Relaxed structures from a DFT study of Mn on C's site in SiC (P63mc)

They can include metastable forms and reference structures, such as a clean host or a free molecule. Learned potentials proposed many of the starting structures, and made any amorphous part.

A periodic cell (C47MnSi48, net moment 1 μB), relaxed in DD-RSH-CAM:
96
Lattice="0 0 10.0772 9.2335 5.3309 0 0 10.6619 0" pbc="T T T"
Si 4.603 2.664 -0.001
Si 3.06 5.321 0.002
Si 1.526 7.993 -0.001
Si 4.606 7.984 0.001
Si 7.679 7.991 0.001
Si 6.141 10.659 0.004
Si 9.215 10.658 0.003
Mn 0.882 11.099 1.465
C 1.542 2.674 1.895
C 4.615 2.664 1.882
C 3.099 5.307 1.884
C 6.195 5.35 1.863
C 1.563 7.916 1.893
C 4.604 7.995 1.888
C 7.631 8.061 1.892
C 3.085 10.654 1.895
C 6.143 10.693 1.886
C 9.228 10.652 1.89
C 7.728 13.349 1.867
Si 7.881 15.206 2.413
Si 3.074 1.778 2.55
Si 1.545 4.44 2.518
Si 4.652 4.434 2.505
Si 3.098 7.062 2.517
Si 6.141 7.116 2.509
Si 4.621 9.778 2.517
Si 7.666 9.811 2.519
Si 9.231 12.423 2.513
Si 6.166 12.474 2.507
Si 9.137 7.273 2.641
Si 1.675 9.577 2.713
C 1.541 4.447 4.412
C 4.621 4.436 4.395
C 7.729 4.461 4.363
C 0.004 7.105 4.41
C 3.086 7.094 4.412
C 6.152 7.112 4.405
C 4.624 9.774 4.412
C 7.688 9.789 4.411
C 3.066 12.429 4.434
C 6.154 12.448 4.399
C 9.211 7.155 4.491
C 1.578 9.724 4.534
Si 0.006 0.006 5.024
Si 4.618 2.666 5.03
Si 3.087 5.321 5.033
Si 6.169 5.323 4.99
Si 4.618 7.994 5.035
Si 6.155 10.675 5.033
Si 9.231 10.662 5.036
Si 7.697 13.345 4.997
Si 1.535 2.681 5.058
Si 1.552 7.948 5.08
Si 7.667 8.027 5.059
Si 3.1 10.654 5.074
C 1.529 2.663 6.942
C 4.606 2.661 6.92
C 3.068 5.318 6.923
C 6.133 5.317 6.877
C 9.215 5.326 6.921
C 1.539 7.96 6.942
C 4.607 7.992 6.924
C 7.665 8.019 6.924
C 6.14 10.664 6.924
C 9.223 10.656 6.926
C 7.675 13.319 6.888
C 3.076 10.657 6.95
Si 6.147 3.551 7.537
Si 4.605 6.21 7.543
Si 7.64 6.234 7.483
Si 7.682 11.547 7.547
Si 9.219 14.178 7.501
Si 1.529 0.883 7.55
Si 3.072 3.546 7.564
Si 1.53 6.196 7.572
Si 3.069 8.871 7.559
Si 6.134 8.891 7.567
Si 9.216 8.882 7.557
Si 4.61 11.554 7.565
C 7.582 6.251 9.344
C 6.142 3.55 9.438
C 4.586 6.211 9.44
C 1.523 11.539 9.441
C 7.676 11.538 9.443
C 9.205 14.153 9.376
C 3.062 3.545 9.455
C 1.523 6.209 9.463
C 3.068 8.867 9.451
C 6.137 8.887 9.459
C 9.21 8.883 9.451
C 4.606 11.552 9.456
Si 9.062 5.285 9.767
Si 1.508 2.676 10.073
Si 6.118 5.33 10.059
Si 3.088 10.633 10.057
Si 7.676 13.309 10.064

A periodic cell (C47MnSi48, charge +3, net moment 4 μB), relaxed in HSE06:
96
Lattice="0 0 10.0772 9.2335 5.3309 0 0 10.6619 0" pbc="T T T"
Si 1.544 2.666 0.013
Si 0.007 5.323 0.015
Si 3.074 5.318 0.014
Si 1.547 7.978 0.009
Si 4.613 7.979 0.011
Si 3.082 10.634 0.01
Si 6.149 10.641 0.015
Si 4.61 13.296 0.015
Si 7.679 13.294 0.013
Mn 8.287 5.857 1.344
C 1.594 2.693 1.909
C 0.01 5.3 1.901
C 3.096 5.343 1.898
C 6.202 5.303 1.897
C 7.725 7.936 1.897
C 1.499 8.006 1.898
C 4.613 7.978 1.897
C 6.141 10.603 1.9
C 3.035 10.658 1.9
C 7.679 13.236 1.909
C 4.631 13.303 1.901
Si 4.615 4.411 2.54
Si 1.569 4.466 2.542
Si 3.075 7.109 2.537
Si 4.599 9.743 2.536
Si 7.702 9.759 2.54
Si 3.1 12.432 2.546
Si 6.133 12.37 2.543
Si 9.231 12.391 2.545
Si 6.129 7.101 2.57
Si 1.52 9.764 2.564
Si 0.128 1.953 2.708
Si 7.588 14.878 2.705
C 1.546 4.434 4.428
C 4.617 4.423 4.424
C 3.078 7.095 4.421
C 6.159 7.085 4.441
C 4.611 9.749 4.42
C 1.518 9.765 4.447
C 7.694 9.75 4.425
C 3.082 12.425 4.433
C 6.149 12.406 4.429
C 9.23 12.411 4.432
C 0.019 1.776 4.528
C 7.685 15.058 4.526
Si 1.539 7.961 5.039
Si 3.092 10.649 5.039
Si 1.582 2.681 5.081
Si 0.004 5.306 5.057
Si 3.081 5.321 5.052
Si 6.128 5.313 5.07
Si 4.608 7.981 5.057
Si 7.679 7.998 5.071
Si 0.003 10.64 5.096
Si 6.149 10.633 5.053
Si 4.622 13.306 5.057
Si 7.685 13.253 5.08
C 1.561 2.68 6.944
C 0.002 5.308 6.943
C 3.083 5.314 6.939
C 6.136 5.305 6.946
C 1.556 7.96 6.919
C 4.614 7.978 6.941
C 7.69 7.996 6.946
C 3.102 10.636 6.919
C 6.156 10.636 6.939
C 4.62 13.307 6.943
C 7.676 13.272 6.943
C 0.009 10.637 7.076
Si 7.617 6.244 7.512
Si 0 8.738 7.516
Si 1.651 11.596 7.515
Si 0.011 3.546 7.57
Si 3.102 3.553 7.584
Si 1.547 6.186 7.571
Si 4.6 6.209 7.57
Si 3.081 8.864 7.568
Si 6.14 8.875 7.571
Si 4.634 11.531 7.572
Si 7.691 11.501 7.583
Si 6.151 14.181 7.57
Si 0.054 10.613 9.225
C 7.671 6.213 9.423
C 1.587 11.563 9.418
C 9.229 14.143 9.419
C 0.013 3.544 9.463
C 3.084 3.541 9.476
C 1.542 6.207 9.468
C 4.612 6.207 9.464
C 3.075 8.868 9.464
C 6.149 8.867 9.465
C 4.615 11.525 9.469
C 7.693 11.524 9.476
C 6.154 14.182 9.462
Si 6.103 5.274 10.046
Si 7.701 8.039 10.046

A periodic cell (C47MnSi48, charge -1), relaxed in HSE06:
96
Lattice="0 0 10.0772 9.2335 5.3309 0 0 10.6619 0" pbc="T T T"
Si 1.504 2.661 0.004
Si 4.602 2.657 0.003
Si 3.067 5.317 0.007
Si 1.514 8.001 0.019
Si 4.6 7.987 0.007
Si 7.686 7.972 0.018
Si 3.057 10.634 0.004
Si 6.138 10.658 0.007
Si 9.218 10.652 0.007
Mn 0.875 11.164 1.538
C 1.532 2.651 1.898
C 4.626 2.671 1.886
C 3.111 5.295 1.893
C 6.238 5.362 1.864
C 1.575 7.891 1.911
C 4.599 8.001 1.894
C 7.622 8.079 1.91
C 9.23 10.644 1.894
C 3.061 10.663 1.898
C 6.14 10.707 1.893
C 7.762 13.383 1.864
Si 8.022 15.292 2.364
Si 1.546 4.415 2.522
Si 4.685 4.44 2.504
Si 0.011 7.086 2.516
Si 3.098 7.057 2.53
Si 6.142 7.128 2.516
Si 4.596 9.794 2.522
Si 7.662 9.815 2.53
Si 6.187 12.498 2.504
Si 3.075 1.776 2.555
Si 9.11 7.234 2.646
Si 1.586 9.601 2.648
C 7.759 4.479 4.343
C 3.07 1.772 4.439
C 1.55 4.448 4.42
C 4.638 4.439 4.399
C 0.011 7.102 4.414
C 3.094 7.092 4.424
C 6.156 7.119 4.413
C 4.627 9.78 4.42
C 7.689 9.795 4.424
C 6.164 12.459 4.399
C 9.208 7.171 4.508
C 1.582 9.719 4.509
Si 0.03 0.016 5.03
Si 4.623 2.668 5.034
Si 0.004 5.333 5.041
Si 3.098 5.321 5.037
Si 6.193 5.328 4.987
Si 4.621 7.998 5.041
Si 6.157 10.684 5.037
Si 7.711 13.361 4.987
Si 1.536 2.68 5.068
Si 1.557 7.958 5.075
Si 7.671 8.03 5.075
Si 3.089 10.651 5.068
C 4.609 2.66 6.925
C 3.074 5.316 6.929
C 6.146 5.319 6.88
C 9.225 5.326 6.924
C 1.539 7.962 6.943
C 4.607 7.995 6.932
C 7.666 8.013 6.942
C 6.141 10.665 6.929
C 9.228 10.653 6.932
C 7.679 13.324 6.88
C 1.531 2.659 6.954
C 3.069 10.658 6.954
Si 6.152 3.551 7.54
Si 4.614 6.209 7.545
Si 7.663 6.221 7.512
Si 7.685 11.551 7.546
Si 9.219 14.187 7.512
Si 1.521 0.877 7.586
Si 3.074 3.544 7.571
Si 1.535 6.2 7.578
Si 3.065 8.873 7.57
Si 6.137 8.89 7.577
Si 9.218 8.878 7.57
Si 4.607 11.55 7.571
C 6.142 3.546 9.441
C 4.593 6.213 9.444
C 7.616 6.225 9.367
C 7.678 11.532 9.444
C 9.199 14.144 9.368
C 1.521 0.877 9.47
C 3.063 3.542 9.459
C 1.527 6.205 9.469
C 3.059 8.869 9.462
C 6.138 8.881 9.468
C 9.211 8.876 9.461
C 4.6 11.543 9.459
Si 9.099 5.253 9.931
Si 6.133 5.331 10.06
Si 7.684 13.307 10.061

A periodic cell (C47MnSi48, charge +1, net moment 2 μB), relaxed in HSE06:
96
Lattice="0 0 10.0772 9.2335 5.3309 0 0 10.6619 0" pbc="T T T"
Mn 8.4 5.817 1.529
C 1.61 2.734 1.885
C 0.013 5.318 1.886
C 6.178 5.322 1.893
C 3.1 5.37 1.882
C 1.5 8.028 1.866
C 4.615 7.995 1.883
C 7.712 7.977 1.891
C 6.137 10.616 1.883
C 3.036 10.677 1.868
C 7.669 13.23 1.884
C 4.633 13.322 1.886
Si 1.374 9.871 2.432
Si 4.619 4.439 2.522
Si 1.58 4.493 2.519
Si 0.001 7.087 2.514
Si 3.063 7.146 2.51
Si 6.142 7.112 2.549
Si 4.579 9.763 2.511
Si 7.698 9.768 2.523
Si 3.096 12.445 2.516
Si 6.132 12.376 2.519
Si 0.123 2.015 2.68
Si 7.549 14.878 2.676
C 3.083 1.781 4.409
C 4.618 4.443 4.414
C 1.55 4.453 4.411
C -0.001 7.101 4.407
C 3.08 7.118 4.399
C 6.165 7.101 4.43
C 1.505 9.793 4.365
C 4.609 9.764 4.4
C 7.694 9.77 4.414
C 6.152 12.421 4.411
C 0.021 1.819 4.501
C 7.667 15.064 4.497
Si 0.006 5.328 5.036
Si 3.085 5.344 5.035
Si 9.231 5.332 5.032
Si 1.538 8.008 5
Si 4.615 7.997 5.038
Si 6.148 10.648 5.036
Si 3.068 10.656 5.001
Si 4.623 13.323 5.037
Si 1.578 2.695 5.07
Si 6.141 5.327 5.07
Si 7.69 8.01 5.07
Si 7.689 13.278 5.069
C 1.569 2.68 6.934
C 0.012 5.321 6.923
C 3.096 5.329 6.922
C 6.167 5.324 6.95
C 1.56 7.987 6.889
C 4.628 7.989 6.925
C 7.706 7.99 6.949
C 3.097 10.649 6.89
C 6.166 10.646 6.923
C 0.018 10.652 6.923
C 4.631 13.321 6.924
C 7.697 13.295 6.933
Si 1.555 6.213 7.543
Si 0.018 8.842 7.499
Si 3.088 8.879 7.54
Si 4.632 11.54 7.544
Si 1.586 11.558 7.5
Si 0.021 3.551 7.559
Si 3.106 3.558 7.565
Si 4.627 6.218 7.561
Si 7.712 6.21 7.551
Si 6.162 8.877 7.561
Si 7.706 11.525 7.564
Si 6.169 14.2 7.558
C 1.562 6.205 9.441
C 0.025 8.807 9.379
C 3.093 8.877 9.441
C 4.645 11.539 9.443
C 1.622 11.569 9.38
C 0.025 3.547 9.452
C 3.105 3.553 9.457
C 4.637 6.215 9.454
C 7.724 6.203 9.46
C 6.17 8.87 9.454
C 7.711 11.53 9.456
C 6.175 14.199 9.451
Si 0.134 10.585 9.778
Si 1.563 2.667 10.069
Si 0.022 5.325 10.074
Si 3.097 5.328 10.073
Si 6.157 5.303 10.059
Si 1.56 7.973 10.06
Si 4.629 7.989 10.074
Si 7.719 8.01 10.058
Si 6.17 10.646 10.075
Si 3.111 10.656 10.062
Si 4.633 13.312 10.074
Si 7.705 13.307 10.068

A periodic cell (C47MnSi48, charge +3, net moment 4 μB), relaxed in DD-RSH-CAM:
96
Lattice="0 0 10.0772 9.2335 5.3309 0 0 10.6619 0" pbc="T T T"
Si 1.544 2.669 0.011
Si 0.007 5.325 0.016
Si 3.074 5.32 0.015
Si 1.548 7.979 0.011
Si 4.615 7.978 0.013
Si 3.083 10.633 0.011
Si 6.149 10.64 0.015
Si 4.608 13.295 0.015
Si 7.676 13.293 0.012
Mn 8.315 5.832 1.35
C 1.605 2.705 1.906
C 0.012 5.3 1.902
C 3.097 5.348 1.897
C 6.2 5.3 1.898
C 7.731 7.936 1.898
C 1.499 8.008 1.899
C 4.615 7.977 1.898
C 6.137 10.598 1.899
C 3.036 10.658 1.9
C 7.672 13.219 1.907
C 4.632 13.302 1.901
Si 4.615 4.414 2.537
Si 1.574 4.472 2.539
Si 3.076 7.111 2.537
Si 4.598 9.741 2.536
Si 7.701 9.757 2.538
Si 3.102 12.432 2.544
Si 6.13 12.361 2.54
Si 9.23 12.39 2.543
Si 6.132 7.099 2.572
Si 1.513 9.771 2.565
Si 0.144 1.976 2.714
Si 7.572 14.85 2.717
C 1.544 4.434 4.426
C 4.614 4.423 4.423
C 3.078 7.095 4.421
C 6.159 7.085 4.444
C 4.611 9.749 4.42
C 1.518 9.765 4.449
C 7.693 9.753 4.423
C 3.08 12.424 4.431
C 6.147 12.406 4.427
C 9.229 12.413 4.431
C 0.018 1.781 4.532
C 7.68 15.055 4.534
Si 1.539 7.962 5.038
Si 3.091 10.649 5.038
Si 1.582 2.683 5.084
Si 0.003 5.308 5.055
Si 3.08 5.321 5.051
Si 6.124 5.311 5.071
Si 4.607 7.982 5.057
Si 7.679 8.002 5.07
Si 0.003 10.64 5.09
Si 6.148 10.634 5.052
Si 4.62 13.306 5.055
Si 7.683 13.251 5.085
C 1.561 2.683 6.945
C 0.001 5.31 6.942
C 3.082 5.315 6.939
C 6.133 5.304 6.945
C 1.556 7.961 6.919
C 4.614 7.978 6.942
C 7.69 7.999 6.944
C 3.102 10.635 6.918
C 6.155 10.636 6.939
C 4.618 13.307 6.942
C 7.674 13.27 6.946
C 0.007 10.638 7.071
Si 7.614 6.246 7.508
Si 1.651 11.597 7.512
Si 9.232 14.069 7.513
Si 0.01 3.548 7.569
Si 3.102 3.554 7.585
Si 1.546 6.187 7.572
Si 4.6 6.21 7.572
Si 3.082 8.864 7.568
Si 6.14 8.875 7.572
Si 4.633 11.532 7.572
Si 7.691 11.5 7.585
Si 6.149 14.181 7.569
Si 0.057 10.613 9.222
C 7.676 6.212 9.417
C 1.585 11.562 9.421
C 9.229 14.147 9.424
C 0.014 3.547 9.462
C 3.084 3.543 9.477
C 1.542 6.208 9.469
C 4.612 6.207 9.466
C 3.077 8.867 9.465
C 6.15 8.867 9.466
C 4.614 11.524 9.47
C 7.693 11.523 9.477
C 6.152 14.18 9.461
Si 6.102 5.272 10.043
Si 7.704 8.04 10.044

A periodic cell (C47MnSi48, charge -1), relaxed in DD-RSH-CAM:
96
Lattice="0 0 10.0772 9.2335 5.3309 0 0 10.6619 0" pbc="T T T"
Si 1.505 2.661 0.004
Si 4.607 2.66 0.003
Si 3.067 5.317 0.008
Si 1.514 7.996 0.017
Si 4.6 7.986 0.008
Si 7.682 7.974 0.017
Si 3.057 10.634 0.004
Si 6.138 10.659 0.009
Si 9.217 10.652 0.008
Mn 0.854 11.152 1.547
C 1.526 2.641 1.898
C 4.626 2.671 1.887
C 3.11 5.289 1.893
C 6.243 5.362 1.864
C 1.58 7.883 1.91
C 4.599 7.999 1.896
C 7.619 8.088 1.91
C 9.228 10.645 1.896
C 3.049 10.663 1.898
C 6.135 10.71 1.893
C 7.764 13.387 1.864
Si 8.066 15.317 2.344
Si 1.542 4.414 2.522
Si 4.689 4.44 2.503
Si 0.01 7.089 2.513
Si 3.099 7.051 2.527
Si 6.144 7.126 2.512
Si 4.592 9.791 2.522
Si 7.657 9.819 2.527
Si 6.189 12.502 2.502
Si 3.075 1.776 2.554
Si 9.09 7.225 2.654
Si 1.567 9.588 2.655
C 7.763 4.481 4.336
C 3.07 1.772 4.44
C 1.55 4.447 4.42
C 4.639 4.439 4.398
C 0.012 7.103 4.412
C 3.096 7.09 4.422
C 6.158 7.12 4.412
C 4.627 9.781 4.42
C 7.689 9.797 4.422
C 6.165 12.459 4.397
C 9.21 7.177 4.515
C 1.588 9.718 4.516
Si 0.029 0.016 5.025
Si 4.625 2.67 5.033
Si 0.004 5.335 5.041
Si 3.099 5.32 5.037
Si 6.197 5.327 4.982
Si 4.622 7.997 5.04
Si 6.157 10.685 5.037
Si 7.712 13.364 4.983
Si 1.536 2.682 5.071
Si 1.56 7.957 5.076
Si 7.671 8.034 5.076
Si 3.091 10.651 5.071
C 4.61 2.661 6.925
C 3.075 5.315 6.929
C 6.146 5.32 6.878
C 9.227 5.326 6.922
C 1.542 7.96 6.942
C 4.607 7.995 6.932
C 7.665 8.016 6.942
C 6.141 10.666 6.929
C 9.228 10.653 6.932
C 7.681 13.324 6.878
C 1.533 2.659 6.958
C 3.07 10.659 6.958
Si 6.155 3.553 7.538
Si 4.614 6.209 7.546
Si 7.662 6.223 7.508
Si 7.685 11.552 7.546
Si 9.221 14.185 7.509
Si 1.519 0.876 7.588
Si 3.076 3.544 7.572
Si 1.535 6.199 7.578
Si 3.066 8.874 7.57
Si 6.137 8.891 7.578
Si 9.218 8.879 7.57
Si 4.608 11.552 7.572
C 6.146 3.548 9.44
C 4.593 6.212 9.444
C 7.614 6.229 9.36
C 7.677 11.532 9.444
C 9.202 14.14 9.361
C 1.514 0.873 9.481
C 3.065 3.542 9.462
C 1.528 6.203 9.469
C 3.06 8.868 9.462
C 6.137 8.883 9.469
C 9.21 8.877 9.462
C 4.6 11.544 9.462
Si 9.078 5.241 9.938
Si 6.135 5.335 10.063
Si 7.688 13.307 10.063

A periodic cell (C47MnSi48, charge +2, net moment 3 μB), relaxed in DD-RSH-CAM:
96
Lattice="0 0 10.0772 9.2335 5.3309 0 0 10.6619 0" pbc="T T T"
Mn 1.121 11.302 1.409
C 6.179 5.341 1.845
C 7.719 13.333 1.846
C 1.521 2.661 1.879
C 3.08 5.3 1.865
C 1.544 7.898 1.867
C 4.592 7.985 1.868
C 7.615 8.041 1.866
C 3.068 10.642 1.879
C 9.214 10.638 1.868
C 6.134 10.672 1.866
C 4.621 13.325 1.864
Si 1.528 4.448 2.514
Si 4.625 4.431 2.499
Si 3.088 7.053 2.51
Si 6.121 7.111 2.507
Si 4.62 9.756 2.514
Si 7.657 9.801 2.51
Si 6.152 12.444 2.498
Si 9.225 12.399 2.507
Si 7.689 15.095 2.479
Si 3.121 12.46 2.556
Si 9.089 7.305 2.659
Si 1.641 9.541 2.661
C 1.53 4.429 4.399
C 4.612 4.427 4.384
C 3.071 7.085 4.398
C 6.141 7.104 4.394
C 4.604 9.765 4.4
C 7.675 9.772 4.398
C 3.065 12.427 4.42
C 6.144 12.434 4.384
C 9.226 12.42 4.394
C 7.707 15.106 4.356
C 9.202 7.131 4.478
C 1.548 9.727 4.479
Si 3.074 5.312 5.021
Si 6.143 5.326 4.996
Si 4.602 7.984 5.024
Si 9.22 10.647 5.023
Si 6.142 10.66 5.022
Si 4.616 13.322 5.028
Si 7.688 13.31 4.996
Si 9.226 15.983 5.023
Si 1.534 2.671 5.052
Si 1.535 7.94 5.056
Si 7.649 8.014 5.056
Si 3.084 10.649 5.052
C 1.525 2.653 6.932
C 3.064 5.312 6.905
C 6.134 5.312 6.877
C 1.53 7.959 6.919
C 4.599 7.984 6.908
C 7.663 8 6.919
C 3.064 10.647 6.932
C 9.218 10.646 6.908
C 6.136 10.652 6.906
C 4.604 13.314 6.909
C 7.67 13.31 6.877
C 9.208 15.972 6.909
Si 3.073 3.545 7.535
Si 1.526 6.188 7.545
Si 4.599 6.204 7.526
Si 7.647 6.219 7.488
Si 3.063 8.858 7.537
Si 6.127 8.881 7.545
Si 9.209 8.877 7.536
Si 1.519 11.533 7.519
Si 4.61 11.543 7.536
Si 7.677 11.534 7.527
Si 6.142 14.203 7.521
Si 9.213 14.166 7.488
C 3.073 3.548 9.43
C 1.522 6.195 9.438
C 4.593 6.207 9.424
C 7.613 6.226 9.373
C 3.061 8.859 9.432
C 6.13 8.877 9.439
C 9.207 8.876 9.432
C 1.517 11.533 9.43
C 4.612 11.542 9.431
C 7.676 11.529 9.425
C 9.202 14.135 9.374
C 6.137 14.201 9.421
Si 9.082 15.901 9.796
Si 1.523 2.717 10.011
Si 6.114 5.315 10.032
Si 1.524 7.968 10.049
Si 7.667 7.992 10.049
Si 3.118 10.616 10.011
Si 7.662 13.293 10.033
Si 3.066 5.323 10.055
Si 4.602 7.975 10.056
Si 6.146 10.649 10.056
Si 9.211 10.654 10.056
Si 4.604 13.315 10.052
